Relaxed crystal structures

MnPtBe2 (Fm-3m), relaxed in r2SCAN:
{"group": "Fm-3m", "cell": {"a": 5.611}, "sites": [["Mn", "4a", 0, 0, 0], ["Pt", "4b", 0.5, 0.5, 0.5], ["Be", "8c", 0.25, 0.25, 0.25]]}

Ni2MnGe (Fm-3m), relaxed in r2SCAN:
{"group": "Fm-3m", "cell": {"a": 5.767}, "sites": [["Mn", "4a", 0, 0, 0], ["Ge", "4b", 0.5, 0.5, 0.5], ["Ni", "8c", 0.25, 0.25, 0.25]]}

Ni2MnGe (Pmma), relaxed in r2SCAN:
{"group": "Pmma", "cell": {"a": 8.382, "b": 5.346, "c": 4.29}, "sites": [["Mn", "2a", 0, 0, 0], ["Mn", "2f", 0.25, 0.5, 0.5988], ["Ge", "2b", 0, 0.5, 0], ["Ge", "2e", 0.25, 0, 0.5885], ["Ni", "4h", 0, 0.2501, 0.5], ["Ni", "4k", 0.25, 0.2515, 0.1065]]}

Ni2MnSn (P4/mmm), relaxed in r2SCAN:
{"group": "P4/mmm", "cell": {"a": 4.178, "c": 9.423}, "sites": [["Mn", "1a", 0, 0, 0], ["Sn", "1c", 0.5, 0.5, 0], ["Sn", "2g", 0, 0, 0.3274], ["Mn", "2h", 0.5, 0.5, 0.3357], ["Ni", "4i", 0, 0.5, 0.1653], ["Ni", "2e", 0, 0.5, 0.5]]}

Ni2MnSi (Pmmn), relaxed in r2SCAN:
{"group": "Pmmn", "origin": 2, "cell": {"a": 4.113, "b": 5.201, "c": 4.237}, "sites": [["Mn", "2a", 0.25, 0.25, 0.3082], ["Si", "2b", 0.25, 0.75, 0.284], ["Ni", "4e", 0.25, 0.0011, 0.8062]]}

NbMnCo2 (Fm-3m), relaxed in r2SCAN:
{"group": "Fm-3m", "cell": {"a": 5.963}, "sites": [["Mn", "4a", 0, 0, 0], ["Nb", "4b", 0.5, 0.5, 0.5], ["Co", "8c", 0.25, 0.25, 0.25]]}

HfMnNi2 (Fm-3m), relaxed in r2SCAN:
{"group": "Fm-3m", "cell": {"a": 6.093}, "sites": [["Mn", "4a", 0, 0, 0], ["Hf", "4b", 0.5, 0.5, 0.5], ["Ni", "8c", 0.25, 0.25, 0.25]]}
